Na4CaSb2 (R-3m)

Na4CaSb2 was modelled from Li4CaSb2 (R-3m; itself a constructed crystal) by replacing Li by Na.

How was it computed?
The geometry is from r2SCAN (our DFT code, 500 eV cutoff) under symmetry constraints. Values from PBEsol (our DFT code), the machine-learned potential PET-OMAD-S and MS-PBEl (VASP) follow a separate relaxation.

Computing times, on virtual CPUs of a shared AMD EPYC server
Method | k-points | One run
r2SCAN (our DFT code) | 10×10×10 | 83 s on 1 CPU
r2SCAN (VASP) | 10×10×10 | not given
PBEsol (our DFT code) | 10×10×10 | 49 s on 1 CPU
MS-PBEl (VASP) | 10×10×10 | not given
r2SCAN+rVV10 (our DFT code) | 10×10×10 | 65 s on 1 CPU
HSE12 (our DFT code) | 6×6×6 | 77 s on 6 CPUs
HSE06 (our DFT code) | 10×10×10 | 52 s on 16 CPUs
PET-OMAD-S | n/a | under 1 s on 1 CPU
One run is the wall time to compute the 7-atom cell from scratch, at fixed geometry with those k-points, plus any analysis of its bands, orbitals and charges, which differs between methods.

A machine-learned potential finds that this structure, once disturbed, distorts and gains at least 13 meV per atom. Spin-orbit coupling is left out of the properties listed below, though the crystal holds Sb. MS-PBEl is a meta-GGA “made simple”, meant for molecules on metals. MS-PBEl typically makes a semiconductor's gap 0.7 eV too narrow.

Where are the atoms?
The crystal is trigonal (R-3m). Its primitive cell in extended XYZ format, in Å:
7
Lattice="-5.2029 0 0 2.6015 -4.5059 0 2.6015 1.502 8.5019" pbc="T T T"
Na 0 0 3.47
Na 0 -3.004 5.032
Na -2.601 -1.502 1.627
Na 2.601 -1.502 6.875
Ca 0 0 0
Sb 0 0 6.665
Sb 0 -3.004 1.837

What is known of its stability?
At 0 K, PBEsol finds no imaginary vibration at the zone centre, though PET-OMAD-S finds a vibration that is very soft or unstable.

What does the calculation predict?
Property | r2SCAN | PBEsol | PET-OMAD-S | MS-PBEl
Band gap (eV) | 1.34 | 0.71 | n/a | 1.07
Formation energy (eV/atom) | −0.702 | −0.549 | −0.553 | −0.556
Volume per atom (Å³) | 28.47 | 28.00 | 27.98 | 29.70
Bulk modulus (GPa) | n/a | 26 | 24 | n/a
Harmonic-mean electron mass (m_e) | 0.133 | 0.089 | n/a | 0.118
Harmonic-mean hole mass (m_e) | 0.52 | 0.45 | n/a | 0.51

In r2SCAN the gap is nearly direct; the valence edge is mainly Sb p; the conduction edge is mainly Na s and Sb s.